Relaxed structures from a DFT study of the aqueous cleavage of the Si-O bond of Si(OSiH3)2(NH2)-OSiH3 (a cluster model of silicon oxynitride) by acid hydrolysis with H3O⁺; 3 further explicit waters

They can include metastable forms and fragments. Learned potentials proposed many of the starting structures.

The reactants' complex (20 H, 1 N, 7 O and 4 Si atoms, charge +1, singlet), relaxed in B3LYP-D4 in a continuum of water:
32
pbc="F F F"
N -1.013 0.47 1.327
Si -0.557 -0.938 0.311
O 0.845 -0.542 -0.383
Si 2.484 -0.856 -0.353
O -0.412 -2.184 1.3
Si -0.626 -3.746 1.808
O -1.721 -1.121 -0.77
Si -2.38 -0.953 -2.281
O -1.827 2.521 -0.391
O 1.246 1.598 2.462
O 2.109 2.917 0.234
O 0.467 2.054 -1.844
H -0.177 0.866 1.843
H -1.732 0.246 2.026
H 3.012 -0.566 0.997
H 3.103 0.026 -1.363
H 2.701 -2.279 -0.695
H 0.685 -4.43 1.766
H -1.146 -3.708 3.192
H -1.59 -4.42 0.909
H -3.317 0.192 -2.258
H -1.293 -0.709 -3.256
H -3.097 -2.205 -2.603
H -1.082 2.429 -1.03
H -1.39 1.258 0.735
H -2.625 2.305 -0.897
H 1.62 2.06 1.668
H 1.904 0.926 2.696
H 3.028 2.732 -0.012
H 1.575 2.641 -0.545
H 0.583 1.089 -1.831
H 0.622 2.325 -2.763

The products' complex (20 H, 1 N, 7 O and 4 Si atoms, charge +1, singlet), relaxed in B3LYP-D4 in a continuum of water:
32
pbc="F F F"
N 1.236 -0.66 0.268
Si 0.152 -0.5 -1.177
O -1.164 -1.325 -0.767
Si -2.193 -2.612 -0.936
O 0.945 -1.177 -2.393
Si 1.728 -1.234 -3.848
O -0.436 -0.112 2.454
Si -2.052 -0.465 2.551
O 2.731 1.746 0.641
O -1.342 2.676 0.168
O -0.093 1.058 -1.444
O 0.514 2.364 2.157
H 1.747 -1.552 0.293
H 1.934 0.113 0.326
H -2.209 -3.037 -2.355
H -3.539 -2.17 -0.513
H -1.721 -3.721 -0.077
H 3.162 -1.502 -3.596
H 1.135 -2.329 -4.646
H 1.563 0.061 -4.546
H -2.574 -0.18 3.911
H -2.832 0.324 1.565
H -2.18 -1.91 2.261
H 3.6 1.738 1.071
H -0.618 1.657 -0.822
H 2.841 2.306 -0.145
H -0.744 2.66 0.954
H -2.186 2.313 0.479
H 0.67 -0.595 1.147
H 1.368 2.235 1.675
H 0.692 2.992 2.873
H -0.135 0.837 2.47

An intermediate (20 H, 1 N, 7 O and 4 Si atoms, charge +1, singlet), relaxed in B3LYP-D4 in a continuum of water:
32
pbc="F F F"
N -0.038 -0.632 2.704
Si 0.242 -0.094 0.865
O -0.924 1.031 1.035
Si -1.964 2.179 0.491
O -0.2 -1.601 0.36
Si 0.414 -2.995 -0.279
O 1.798 0.265 1.224
Si 3.334 0.298 0.629
O 1.092 2.915 -1.235
O -1.279 -0.42 -2.582
O 0.556 0.371 -0.928
O -2.968 -1.239 -0.592
H 0.135 0.138 3.358
H -0.998 -0.95 2.869
H -1.532 3.499 1.007
H -1.992 2.208 -0.99
H -3.317 1.865 1.006
H 1.177 -2.703 -1.514
H 1.307 -3.64 0.714
H -0.733 -3.879 -0.584
H 3.527 1.482 -0.243
H 4.258 0.375 1.783
H 3.598 -0.938 -0.147
H -1.65 0.322 -3.084
H 0.778 1.337 -1.105
H 2.036 3.069 -1.399
H -0.146 0.084 -1.607
H -2.226 -1.542 -0.039
H 0.581 -1.4 2.983
H 0.634 3.333 -1.981
H -1.999 -0.71 -1.968
H -3.502 -2.032 -0.754

An intermediate (20 H, 1 N, 7 O and 4 Si atoms, charge +1, singlet), relaxed in B3LYP-D4 in a continuum of water:
32
pbc="F F F"
N 2.213 -0.463 -1.247
Si 0.42 0.178 -0.678
O 0.106 -1.398 -0.274
Si -1.226 -2.264 0.164
O 0.133 0.673 -2.228
Si -0.032 0.365 -3.828
O -1.118 0.776 -0.083
Si -2.337 1.534 -0.892
O 0.379 -0.676 3.604
O 1.297 1.163 0.363
O 2.516 -0.222 2.364
O -1.366 0.802 2.607
H 2.155 -1.225 -1.928
H 2.753 -0.828 -0.456
H -1.622 -1.967 1.56
H -0.861 -3.697 0.06
H -2.366 -1.986 -0.742
H -0.955 -0.778 -4.037
H 1.288 0.035 -4.423
H -0.58 1.576 -4.48
H -3.438 1.736 0.081
H -1.91 2.856 -1.413
H -2.842 0.715 -2.022
H 0.116 -1.602 3.452
H 1.291 -0.509 3.111
H 2.779 0.278 -1.672
H 0.745 1.781 0.866
H 3.144 0.311 2.877
H 2.207 0.355 1.621
H -1.235 1.721 2.889
H -0.361 -0.049 3.171
H -1.293 0.808 1.614

An intermediate (20 H, 1 N, 7 O and 4 Si atoms, charge +1, singlet), relaxed in B3LYP-D4 in a continuum of water:
32
pbc="F F F"
N 1.684 -0.529 -1.813
Si 0.285 0.204 -0.691
O -0.103 -1.31 -0.211
Si -1.287 -2.338 0.287
O -0.504 0.86 -1.965
Si -0.735 1.247 -3.547
O -1.013 0.964 0.42
Si -2.415 1.766 -0.082
O 0.944 -1.415 3.125
O 1.48 1.024 0.117
O 3.123 -0.677 1.646
O -0.703 0.625 2.83
H 1.318 -1.183 -2.512
H 2.365 -1.057 -1.257
H -0.636 -3.557 0.815
H -2.146 -2.69 -0.87
H -2.123 -1.715 1.339
H -2.177 1.109 -3.849
H 0.055 0.331 -4.406
H -0.3 2.644 -3.773
H -3.121 2.095 1.175
H -2.063 2.999 -0.815
H -3.232 0.861 -0.914
H 1.774 -1.21 2.624
H 1.226 -1.571 4.039
H 2.219 0.185 -2.319
H 1.196 1.666 0.785
H 2.663 -0.045 1.053
H 3.454 -1.375 1.058
H -0.292 1.408 3.229
H -0.062 -0.136 2.982
H -0.874 0.819 1.498
